Relaxed crystal structures

LiCo2Ga4 (I4/mmm), relaxed in PBE:
{"group": "I4/mmm", "cell": {"a": 6.137, "c": 5.133}, "sites": [["Li", "2a", 0, 0, 0], ["Co", "4d", 0, 0.5, 0.25], ["Ga", "8h", 0.2933, 0.2933, 0]]}

LiFe2Ga4 (I4/mmm), relaxed in PBE:
{"group": "I4/mmm", "cell": {"a": 6.284, "c": 5.064}, "sites": [["Li", "2a", 0, 0, 0], ["Fe", "4d", 0, 0.5, 0.25], ["Ga", "8h", 0.2946, 0.2946, 0]]}
